Relaxed structures from a DFT study of these cases:
- MoCl5 adsorbed on a full inhibitor layer of trichloro(propyl)silane (bound by Si(nPr)Cl3 → SiC3H7Cl2* + Cl*; 1.7 per nm²) on bare TiN(100)
- the reaction [C3H7Cl2Si]* + MoCl5 → Cl* + [C3H7Cl2Si]MoCl4* at a full inhibitor layer of trichloro(propyl)silane (bound by Si(nPr)Cl3 → SiC3H7Cl2* + Cl*; 1.7 per nm²) on bare TiN(100)
- MoCl5 adsorbed on a full inhibitor layer of trichloro(propyl)silane (bound by Si(nPr)Cl3 → SiC3H7Cl2* + Cl*; 1.7 per nm²), less one molecule per cell, on bare TiN(100)
- the reaction MoCl5 → MoCl4* + Cl* at a full inhibitor layer of trichloro(propyl)silane (bound by Si(nPr)Cl3 → SiC3H7Cl2* + Cl*; 1.7 per nm²), less one molecule per cell, on bare TiN(100)

They can include metastable forms and reference structures, such as a clean host or a free molecule. Learned potentials proposed many of the starting structures, and made any amorphous part.

A slab (C9Cl14H21MoN80Si3Ti80, net moment 2.4 μB), relaxed in r2SCAN+rVV10 with the first 80 atoms held:
208
Lattice="13.3585 0 0 0 13.3585 0 0 0 27.5" pbc="T T F"
N 0 0 6
N 6.679 0 6
Ti 4.676 0.668 6
Ti 11.355 0.668 6
N 2.672 1.336 6
N 9.351 1.336 6
Ti 0.668 2.004 6
Ti 7.347 2.004 6
N 5.343 2.672 6
N 12.023 2.672 6
Ti 3.34 3.34 6
Ti 10.019 3.34 6
N 1.336 4.008 6
N 8.015 4.008 6
Ti 6.011 4.676 6
Ti 12.691 4.676 6
N 4.008 5.343 6
N 10.687 5.343 6
Ti 2.004 6.011 6
Ti 8.683 6.011 6
N 0 6.679 6
N 6.679 6.679 6
Ti 4.676 7.347 6
Ti 11.355 7.347 6
N 2.672 8.015 6
N 9.351 8.015 6
Ti 0.668 8.683 6
Ti 7.347 8.683 6
N 5.343 9.351 6
N 12.023 9.351 6
Ti 3.34 10.019 6
Ti 10.019 10.019 6
N 1.336 10.687 6
N 8.015 10.687 6
Ti 6.011 11.355 6
Ti 12.691 11.355 6
N 4.008 12.023 6
N 10.687 12.023 6
Ti 2.004 12.691 6
Ti 8.683 12.691 6
Ti 0 0 8.112
Ti 6.679 0 8.112
N 4.676 0.668 8.112
N 11.355 0.668 8.112
Ti 2.672 1.336 8.112
Ti 9.351 1.336 8.112
N 0.668 2.004 8.112
N 7.347 2.004 8.112
Ti 5.343 2.672 8.112
Ti 12.023 2.672 8.112
N 3.34 3.34 8.112
N 10.019 3.34 8.112
Ti 1.336 4.008 8.112
Ti 8.015 4.008 8.112
N 6.011 4.676 8.112
N 12.691 4.676 8.112
Ti 4.008 5.343 8.112
Ti 10.687 5.343 8.112
N 2.004 6.011 8.112
N 8.683 6.011 8.112
Ti 0 6.679 8.112
Ti 6.679 6.679 8.112
N 4.676 7.347 8.112
N 11.355 7.347 8.112
Ti 2.672 8.015 8.112
Ti 9.351 8.015 8.112
N 0.668 8.683 8.112
N 7.347 8.683 8.112
Ti 5.343 9.351 8.112
Ti 12.023 9.351 8.112
N 3.34 10.019 8.112
N 10.019 10.019 8.112
Ti 1.336 10.687 8.112
Ti 8.015 10.687 8.112
N 6.011 11.355 8.112
N 12.691 11.355 8.112
Ti 4.008 12.023 8.112
Ti 10.687 12.023 8.112
N 2.004 12.691 8.112
N 8.683 12.691 8.112
N 6.678 0 10.244
Ti 4.655 0.694 10.213
Ti 11.349 0.687 10.239
Ti 0.668 2.009 10.22
Ti 7.348 2.017 10.239
N 5.348 2.677 10.221
Ti 3.352 3.317 10.231
Ti 10.034 3.333 10.245
N 1.335 4.015 10.249
Ti 6 4.679 10.244
Ti 12.654 4.655 10.231
Ti 2.024 6.024 10.243
Ti 8.686 5.986 10.231
Ti 4.68 7.349 10.249
Ti 11.364 7.359 10.224
N 2.67 8.011 10.233
N 9.349 8.014 10.247
Ti 0.664 8.693 10.238
Ti 7.338 8.687 10.227
Ti 3.328 9.986 10.225
Ti 10.036 10.028 10.227
N 8.02 10.685 10.248
Ti 6.016 11.342 10.23
Ti 12.677 11.329 10.231
N 4.007 12.02 10.239
N 10.694 12.029 10.231
Ti 2.006 12.701 10.225
Ti 8.708 12.681 10.221
N 2.664 1.334 10.261
N 9.348 1.336 10.256
N 12.023 2.669 10.27
N 8.015 4.004 10.257
N 4.009 5.34 10.262
N 10.683 5.345 10.267
N 0.003 6.671 10.254
N 6.684 6.679 10.264
N 5.341 9.35 10.252
N 12.025 9.348 10.266
N 1.335 10.691 10.253
N 13.354 13.353 10.252
Ti 0.006 0.012 12.248
Ti 1.34 4.005 12.243
Ti 9.356 8.022 12.248
Ti 4.007 12.035 12.231
Ti 6.677 13.352 12.236
N 4.673 0.656 12.335
N 11.363 0.663 12.326
Ti 9.345 1.328 12.33
N 0.67 2.001 12.278
N 7.34 1.985 12.331
Ti 5.329 2.632 12.319
N 3.325 3.335 12.305
Ti 7.994 4.003 12.316
N 6.018 4.684 12.308
N 12.695 4.684 12.333
Ti 4.022 5.35 12.339
N 8.684 6.007 12.289
Ti 0.002 6.679 12.259
N 11.358 7.351 12.286
Ti 2.676 7.99 12.346
N 0.662 8.677 12.334
N 7.355 8.712 12.306
Ti 5.345 9.368 12.323
N 3.347 10.037 12.263
N 10.02 10.013 12.298
Ti 1.327 10.688 12.319
Ti 8 10.69 12.321
Ti 10.714 12.005 12.336
N 2.003 12.689 12.318
N 8.666 12.687 12.268
N 10.017 3.33 12.352
Ti 10.666 5.345 12.403
N 2 6.001 12.379
Ti 6.706 6.702 12.381
N 4.685 7.344 12.356
N 6.006 11.37 12.351
N 12.698 11.359 12.356
Ti 2.661 1.326 12.482
Ti 12.028 2.671 12.528
Ti 12.02 9.338 12.511
Cl 2.518 1.357 14.779
Cl 12.248 2.603 14.777
Cl 10.553 5.648 14.794
Cl 7.131 7.038 14.786
H 0.537 7.053 14.81
Si 2.902 8.749 14.837
Cl 11.86 9.245 14.787
Cl 9.142 0.855 14.887
Si 5.377 3.174 14.883
Cl 7.591 3.826 14.93
Cl 4.922 9.565 14.938
Cl 1.753 10.613 14.896
Cl 8.222 10.878 14.885
Si 10.009 12.179 14.874
H 6.03 0.365 14.975
Cl 4.237 5.032 14.955
H 12.803 12.838 15.333
H 1.384 5.726 15.635
C 0.683 6.554 15.783
C 5.786 0.123 16.021
H 4.726 13.218 16.043
H 13.076 6.146 16.079
H 6.369 12.603 16.294
Mo 8.564 5.765 16.411
C 12.897 12.786 16.427
C 5.251 2.554 16.642
C 2.629 8.057 16.553
H 0.304 0.15 16.713
H 3.346 7.232 16.661
H 13.25 11.783 16.669
C 10.475 12.076 16.688
H 4.188 2.355 16.812
C 1.196 7.564 16.806
H 0.512 8.417 16.835
H 11.245 0.734 16.89
C 6.092 1.305 16.934
H 7.154 1.558 16.873
H 10.787 11.044 16.883
C 11.566 13.069 17.105
H 5.54 3.381 17.298
Cl 9.459 7.669 17.28
H 2.917 8.812 17.291
H 9.553 12.243 17.256
Cl 9.613 4.113 17.605
Cl 6.682 5.741 17.79
H 1.159 7.106 17.799
H 5.913 1.008 17.972
H 11.694 13.011 18.19

A slab (C6Cl11H14MoN80Si2Ti80, net moment 1.1 μB), relaxed in r2SCAN+rVV10 with the first 80 atoms held:
194
Lattice="13.3585 0 0 0 13.3585 0 0 0 25" pbc="T T F"
N 0 0 6
N 6.679 0 6
Ti 4.676 0.668 6
Ti 11.355 0.668 6
N 2.672 1.336 6
N 9.351 1.336 6
Ti 0.668 2.004 6
Ti 7.347 2.004 6
N 5.343 2.672 6
N 12.023 2.672 6
Ti 3.34 3.34 6
Ti 10.019 3.34 6
N 1.336 4.008 6
N 8.015 4.008 6
Ti 6.011 4.676 6
Ti 12.691 4.676 6
N 4.008 5.343 6
N 10.687 5.343 6
Ti 2.004 6.011 6
Ti 8.683 6.011 6
N 0 6.679 6
N 6.679 6.679 6
Ti 4.676 7.347 6
Ti 11.355 7.347 6
N 2.672 8.015 6
N 9.351 8.015 6
Ti 0.668 8.683 6
Ti 7.347 8.683 6
N 5.343 9.351 6
N 12.023 9.351 6
Ti 3.34 10.019 6
Ti 10.019 10.019 6
N 1.336 10.687 6
N 8.015 10.687 6
Ti 6.011 11.355 6
Ti 12.691 11.355 6
N 4.008 12.023 6
N 10.687 12.023 6
Ti 2.004 12.691 6
Ti 8.683 12.691 6
Ti 0 0 8.112
Ti 6.679 0 8.112
N 4.676 0.668 8.112
N 11.355 0.668 8.112
Ti 2.672 1.336 8.112
Ti 9.351 1.336 8.112
N 0.668 2.004 8.112
N 7.347 2.004 8.112
Ti 5.343 2.672 8.112
Ti 12.023 2.672 8.112
N 3.34 3.34 8.112
N 10.019 3.34 8.112
Ti 1.336 4.008 8.112
Ti 8.015 4.008 8.112
N 6.011 4.676 8.112
N 12.691 4.676 8.112
Ti 4.008 5.343 8.112
Ti 10.687 5.343 8.112
N 2.004 6.011 8.112
N 8.683 6.011 8.112
Ti 0 6.679 8.112
Ti 6.679 6.679 8.112
N 4.676 7.347 8.112
N 11.355 7.347 8.112
Ti 2.672 8.015 8.112
Ti 9.351 8.015 8.112
N 0.668 8.683 8.112
N 7.347 8.683 8.112
Ti 5.343 9.351 8.112
Ti 12.023 9.351 8.112
N 3.34 10.019 8.112
N 10.019 10.019 8.112
Ti 1.336 10.687 8.112
Ti 8.015 10.687 8.112
N 6.011 11.355 8.112
N 12.691 11.355 8.112
Ti 4.008 12.023 8.112
Ti 10.687 12.023 8.112
N 2.004 12.691 8.112
N 8.683 12.691 8.112
N 6.677 -0.001 10.248
Ti 4.648 0.683 10.221
Ti 11.337 0.661 10.228
N 9.347 1.331 10.246
Ti 0.696 1.994 10.208
Ti 7.355 2.022 10.237
N 5.348 2.667 10.223
N 12.023 2.666 10.238
Ti 3.351 3.324 10.219
Ti 9.998 3.326 10.227
N 1.337 4.012 10.241
N 8.01 4.006 10.248
Ti 6.002 4.657 10.222
Ti 12.68 4.673 10.221
N 10.686 5.345 10.238
Ti 2.022 6.02 10.227
Ti 8.684 5.986 10.227
N 0.004 6.682 10.242
N 6.677 6.679 10.242
Ti 4.66 7.367 10.227
Ti 11.367 7.376 10.208
N 9.347 8.015 10.241
Ti 0.673 8.704 10.233
Ti 7.341 8.705 10.221
Ti 10.039 10.036 10.217
Ti 5.987 11.335 10.225
Ti 12.681 11.328 10.227
N 10.693 12.026 10.225
Ti 2.031 12.68 10.231
Ti 8.703 12.682 10.221
N 0.003 13.351 10.249
N 2.669 1.333 10.267
N 4.01 5.343 10.254
N 2.666 8.021 10.277
N 5.338 9.347 10.273
N 12.026 9.35 10.269
N 1.342 10.691 10.276
N 8.016 10.692 10.252
N 4.011 12.018 10.273
Ti 3.342 10.013 10.386
Ti 0.002 0.024 12.237
Ti 6.694 0.004 12.232
Ti 12.014 2.676 12.228
Ti 1.329 4.003 12.233
Ti 10.682 5.338 12.23
Ti 6.696 6.675 12.23
Ti 13.344 6.669 12.235
Ti 9.356 8.011 12.231
N 4.684 0.69 12.319
N 11.373 0.677 12.339
Ti 9.348 1.338 12.325
N 0.638 2.012 12.303
N 7.349 1.991 12.341
Ti 5.349 2.641 12.33
N 3.335 3.349 12.29
Ti 8.016 4.014 12.328
N 6.019 4.689 12.277
Ti 4.018 5.333 12.313
N 1.991 5.977 12.326
N 4.679 7.323 12.314
N 11.348 7.319 12.309
N 0.643 8.68 12.316
N 7.384 8.671 12.319
N 10.01 10.015 12.29
Ti 8.023 10.695 12.31
N 6.035 11.356 12.307
N 12.672 11.362 12.324
Ti 10.717 12.024 12.329
N 2.005 12.716 12.308
N 8.673 12.698 12.275
N 10.025 3.342 12.37
N 12.686 4.673 12.379
N 8.69 6.02 12.363
Ti 2.656 7.971 12.43
Ti 5.383 9.323 12.427
N 3.342 10.019 12.434
Ti 1.285 10.7 12.416
Ti 4.033 12.07 12.417
Ti 2.65 1.365 12.474
Ti 11.994 9.325 12.483
Mo 3.39 9.994 14.642
Cl 2.424 1.62 14.766
Cl 2.401 7.778 14.814
Cl 5.612 9.024 14.811
Cl 11.712 9.15 14.781
Cl 1.184 10.975 14.793
Cl 4.345 12.215 14.801
Cl 9.322 0.971 14.887
Si 5.554 3.305 14.855
Cl 7.624 4.128 14.923
Cl 4.365 5.132 14.94
Cl 8.175 11.105 14.919
Si 10.061 12.215 14.872
H 12.463 0.273 15.239
H 6.241 0.736 15.846
C 12.573 0.278 16.334
H 0.273 0.428 16.544
C 5.384 2.595 16.573
H 12.65 11.5 16.554
H 12.019 1.143 16.707
H 4.324 2.337 16.671
C 10.581 12.055 16.674
C 6.252 1.343 16.761
H 7.293 1.645 16.904
C 12.063 12.335 16.94
Cl 3.38 10.017 16.995
H 10.328 11.036 16.982
H 5.604 3.352 17.333
H 9.938 12.73 17.25
H 4.769 0.116 17.754
C 5.786 0.478 17.924
H 12.232 12.35 18.02
H 6.429 12.964 18.05
H 5.792 1.044 18.858

A slab (C6Cl11H14MoN80Si2Ti80, net moment 1.1 μB), relaxed in r2SCAN+rVV10 with the first 80 atoms held:
194
Lattice="13.3585 0 0 0 13.3585 0 0 0 25" pbc="T T F"
N 0 0 6
N 6.679 0 6
Ti 4.676 0.668 6
Ti 11.355 0.668 6
N 2.672 1.336 6
N 9.351 1.336 6
Ti 0.668 2.004 6
Ti 7.347 2.004 6
N 5.343 2.672 6
N 12.023 2.672 6
Ti 3.34 3.34 6
Ti 10.019 3.34 6
N 1.336 4.008 6
N 8.015 4.008 6
Ti 6.011 4.676 6
Ti 12.691 4.676 6
N 4.008 5.343 6
N 10.687 5.343 6
Ti 2.004 6.011 6
Ti 8.683 6.011 6
N 0 6.679 6
N 6.679 6.679 6
Ti 4.676 7.347 6
Ti 11.355 7.347 6
N 2.672 8.015 6
N 9.351 8.015 6
Ti 0.668 8.683 6
Ti 7.347 8.683 6
N 5.343 9.351 6
N 12.023 9.351 6
Ti 3.34 10.019 6
Ti 10.019 10.019 6
N 1.336 10.687 6
N 8.015 10.687 6
Ti 6.011 11.355 6
Ti 12.691 11.355 6
N 4.008 12.023 6
N 10.687 12.023 6
Ti 2.004 12.691 6
Ti 8.683 12.691 6
Ti 0 0 8.112
Ti 6.679 0 8.112
N 4.676 0.668 8.112
N 11.355 0.668 8.112
Ti 2.672 1.336 8.112
Ti 9.351 1.336 8.112
N 0.668 2.004 8.112
N 7.347 2.004 8.112
Ti 5.343 2.672 8.112
Ti 12.023 2.672 8.112
N 3.34 3.34 8.112
N 10.019 3.34 8.112
Ti 1.336 4.008 8.112
Ti 8.015 4.008 8.112
N 6.011 4.676 8.112
N 12.691 4.676 8.112
Ti 4.008 5.343 8.112
Ti 10.687 5.343 8.112
N 2.004 6.011 8.112
N 8.683 6.011 8.112
Ti 0 6.679 8.112
Ti 6.679 6.679 8.112
N 4.676 7.347 8.112
N 11.355 7.347 8.112
Ti 2.672 8.015 8.112
Ti 9.351 8.015 8.112
N 0.668 8.683 8.112
N 7.347 8.683 8.112
Ti 5.343 9.351 8.112
Ti 12.023 9.351 8.112
N 3.34 10.019 8.112
N 10.019 10.019 8.112
Ti 1.336 10.687 8.112
Ti 8.015 10.687 8.112
N 6.011 11.355 8.112
N 12.691 11.355 8.112
Ti 4.008 12.023 8.112
Ti 10.687 12.023 8.112
N 2.004 12.691 8.112
N 8.683 12.691 8.112
Ti 4.647 0.683 10.222
Ti 11.337 0.66 10.226
N 9.346 1.332 10.245
Ti 0.696 1.995 10.207
Ti 7.353 2.022 10.238
N 5.347 2.668 10.223
N 12.023 2.667 10.236
Ti 3.351 3.323 10.22
Ti 9.997 3.327 10.226
N 1.337 4.012 10.241
N 8.009 4.007 10.248
Ti 6.001 4.657 10.223
Ti 12.68 4.673 10.221
N 10.686 5.345 10.236
Ti 2.023 6.02 10.227
Ti 8.684 5.986 10.227
N 0.005 6.682 10.242
N 6.677 6.68 10.242
Ti 4.661 7.367 10.228
Ti 11.367 7.375 10.206
N 9.348 8.015 10.242
Ti 0.675 8.705 10.232
Ti 7.342 8.705 10.222
Ti 10.04 10.037 10.218
Ti 5.988 11.336 10.228
Ti 12.682 11.329 10.225
N 10.693 12.026 10.219
Ti 2.031 12.68 10.232
Ti 8.702 12.683 10.223
N 0.003 13.351 10.248
N 6.677 13.357 10.25
N 2.669 1.333 10.268
N 4.01 5.343 10.255
N 2.667 8.021 10.278
N 5.339 9.348 10.274
N 12.027 9.35 10.268
N 1.343 10.692 10.278
N 8.017 10.692 10.256
N 4.011 12.017 10.274
Ti 3.342 10.012 10.386
Ti 0.004 0.023 12.236
Ti 6.694 0.003 12.234
Ti 12.014 2.675 12.225
Ti 1.328 4.003 12.234
Ti 10.682 5.337 12.229
Ti 6.697 6.675 12.231
Ti 13.345 6.668 12.234
Ti 9.357 8.011 12.231
N 4.682 0.69 12.32
N 11.374 0.68 12.336
Ti 9.346 1.342 12.321
N 0.637 2.013 12.3
N 7.348 1.991 12.342
Ti 5.348 2.641 12.33
N 3.333 3.347 12.295
Ti 8.015 4.015 12.328
N 6.019 4.689 12.277
Ti 4.017 5.333 12.314
N 1.991 5.978 12.326
N 4.68 7.325 12.317
N 11.347 7.317 12.298
N 0.646 8.68 12.313
N 7.385 8.672 12.323
N 10.013 10.015 12.293
Ti 8.028 10.695 12.312
N 6.038 11.357 12.315
N 12.673 11.361 12.322
Ti 10.72 12.027 12.32
N 2.003 12.715 12.309
N 8.672 12.698 12.28
N 10.025 3.343 12.369
N 12.686 4.673 12.379
N 8.69 6.021 12.364
Ti 2.655 7.973 12.43
Ti 5.385 9.325 12.426
N 3.342 10.018 12.435
Ti 1.286 10.699 12.424
Ti 4.03 12.07 12.421
Ti 2.648 1.365 12.479
Ti 11.993 9.324 12.481
Mo 3.368 10.008 14.642
Cl 2.377 1.598 14.772
Cl 2.399 7.783 14.814
Cl 5.603 9.06 14.812
Cl 11.736 9.083 14.769
Cl 1.151 10.965 14.804
Cl 4.322 12.226 14.804
Si 10.108 12.265 14.835
Cl 9.325 0.987 14.895
Si 5.552 3.307 14.854
Cl 7.62 4.128 14.926
Cl 4.362 5.133 14.939
Cl 8.275 11.104 14.995
H 12.727 13.028 15.547
H 6.225 0.731 15.846
H 11.837 0.822 16.521
C 10.955 12.204 16.496
C 12.175 13.14 16.491
C 5.372 2.593 16.569
H 11.277 11.168 16.644
H 4.311 2.336 16.659
C 6.237 1.34 16.76
H 7.278 1.639 16.905
Cl 3.365 10.026 16.996
H 5.587 3.349 17.331
H 10.266 12.454 17.309
H 0.632 0.18 17.605
H 0.149 11.843 17.602
C 13.131 12.867 17.644
H 4.745 0.129 17.759
C 5.766 0.479 17.924
H 6.4 12.958 18.047
H 12.631 13.005 18.604
H 5.782 1.044 18.859

A slab (C6Cl6H14N80Si2Ti80), relaxed in r2SCAN+rVV10 with the first 80 atoms held:
188
Lattice="13.3585 0 0 0 13.3585 0 0 0 27.5" pbc="T T F"
N 0 0 6
N 6.679 0 6
Ti 4.676 0.668 6
Ti 11.355 0.668 6
N 2.672 1.336 6
N 9.351 1.336 6
Ti 0.668 2.004 6
Ti 7.347 2.004 6
N 5.343 2.672 6
N 12.023 2.672 6
Ti 3.34 3.34 6
Ti 10.019 3.34 6
N 1.336 4.008 6
N 8.015 4.008 6
Ti 6.011 4.676 6
Ti 12.691 4.676 6
N 4.008 5.343 6
N 10.687 5.343 6
Ti 2.004 6.011 6
Ti 8.683 6.011 6
N 0 6.679 6
N 6.679 6.679 6
Ti 4.676 7.347 6
Ti 11.355 7.347 6
N 2.672 8.015 6
N 9.351 8.015 6
Ti 0.668 8.683 6
Ti 7.347 8.683 6
N 5.343 9.351 6
N 12.023 9.351 6
Ti 3.34 10.019 6
Ti 10.019 10.019 6
N 1.336 10.687 6
N 8.015 10.687 6
Ti 6.011 11.355 6
Ti 12.691 11.355 6
N 4.008 12.023 6
N 10.687 12.023 6
Ti 2.004 12.691 6
Ti 8.683 12.691 6
Ti 0 0 8.112
Ti 6.679 0 8.112
N 4.676 0.668 8.112
N 11.355 0.668 8.112
Ti 2.672 1.336 8.112
Ti 9.351 1.336 8.112
N 0.668 2.004 8.112
N 7.347 2.004 8.112
Ti 5.343 2.672 8.112
Ti 12.023 2.672 8.112
N 3.34 3.34 8.112
N 10.019 3.34 8.112
Ti 1.336 4.008 8.112
Ti 8.015 4.008 8.112
N 6.011 4.676 8.112
N 12.691 4.676 8.112
Ti 4.008 5.343 8.112
Ti 10.687 5.343 8.112
N 2.004 6.011 8.112
N 8.683 6.011 8.112
Ti 0 6.679 8.112
Ti 6.679 6.679 8.112
N 4.676 7.347 8.112
N 11.355 7.347 8.112
Ti 2.672 8.015 8.112
Ti 9.351 8.015 8.112
N 0.668 8.683 8.112
N 7.347 8.683 8.112
Ti 5.343 9.351 8.112
Ti 12.023 9.351 8.112
N 3.34 10.019 8.112
N 10.019 10.019 8.112
Ti 1.336 10.687 8.112
Ti 8.015 10.687 8.112
N 6.011 11.355 8.112
N 12.691 11.355 8.112
Ti 4.008 12.023 8.112
Ti 10.687 12.023 8.112
N 2.004 12.691 8.112
N 8.683 12.691 8.112
N 6.678 0.004 10.248
Ti 4.651 0.692 10.222
Ti 11.344 0.657 10.234
Ti 0.694 1.999 10.224
Ti 7.349 2.017 10.241
N 5.346 2.67 10.228
N 12.024 2.668 10.244
Ti 3.35 3.324 10.236
Ti 10 3.328 10.234
N 1.337 4.009 10.247
Ti 6.001 4.654 10.228
Ti 12.682 4.678 10.222
N 10.685 5.346 10.243
Ti 2.018 6.006 10.235
Ti 8.68 5.991 10.228
N 0.002 6.677 10.242
N 6.682 6.679 10.242
Ti 4.678 7.34 10.226
Ti 11.36 7.373 10.218
N 2.669 8.014 10.242
N 9.35 8.017 10.246
Ti 0.649 8.684 10.217
Ti 7.354 8.703 10.229
N 5.345 9.35 10.24
Ti 3.341 10.014 10.222
Ti 10.037 10.035 10.235
N 1.334 10.69 10.244
Ti 12.669 11.336 10.229
Ti 6.019 11.353 10.226
N 4.008 12.025 10.242
N 10.69 12.025 10.227
Ti 2.007 12.71 10.22
Ti 8.707 12.682 10.228
N 2.67 1.337 10.27
N 9.348 1.333 10.252
N 8.01 4.006 10.253
N 4.009 5.338 10.253
N 12.022 9.351 10.27
N 8.023 10.691 10.253
N 13.356 13.354 10.251
Ti 12.016 2.673 12.233
Ti 1.337 4.006 12.243
Ti 10.684 5.34 12.234
Ti 0 6.681 12.239
Ti 6.686 6.689 12.233
Ti 2.676 8.012 12.234
Ti 9.355 8.02 12.24
Ti 5.343 9.353 12.236
Ti 1.329 10.679 12.234
Ti 4.003 12.028 12.235
Ti 6.678 13.355 12.236
Ti 0.011 0.005 12.25
N 4.683 0.655 12.343
N 11.37 0.676 12.344
Ti 9.344 1.343 12.32
N 0.652 2.01 12.342
N 7.346 1.992 12.347
Ti 5.342 2.648 12.331
N 3.329 3.345 12.319
Ti 8.016 4.016 12.325
N 6.015 4.694 12.285
Ti 4.009 5.359 12.316
N 11.349 7.329 12.329
N 0.685 8.677 12.332
N 10.018 10.008 12.325
Ti 7.999 10.687 12.315
Ti 10.71 12.014 12.328
N 1.999 12.675 12.34
N 8.666 12.695 12.287
N 10.025 3.343 12.381
N 12.688 4.676 12.379
N 1.999 6.014 12.383
N 8.688 6.023 12.364
N 4.679 7.357 12.367
N 7.347 8.681 12.381
N 3.338 10.018 12.379
N 6.001 11.359 12.369
N 12.704 11.359 12.351
Ti 2.665 1.335 12.461
Ti 12.027 9.339 12.466
Cl 2.65 1.353 14.809
Cl 12.058 9.211 14.81
Si 10.043 12.223 14.843
H 12.629 0.023 14.905
Cl 9.3 0.956 14.934
Si 5.523 3.334 14.851
Cl 7.595 4.141 14.949
Cl 4.33 5.188 14.957
Cl 8.182 11.049 14.969
H 13.281 11.905 15.636
C 12.983 12.935 15.849
H 5.47 0.625 15.854
H 0.503 0.141 16.154
H 6.968 1.241 16.531
C 5.329 2.651 16.584
C 10.692 12.06 16.597
C 5.884 1.225 16.674
H 10.995 11.013 16.696
H 4.255 2.647 16.796
C 11.876 12.988 16.899
H 11.519 0.658 16.995
H 5.808 3.309 17.316
H 9.872 12.23 17.301
H 12.296 12.716 17.872
C 5.548 0.553 18
H 4.465 0.48 18.129
H 5.963 12.903 18.05
H 5.947 1.125 18.84
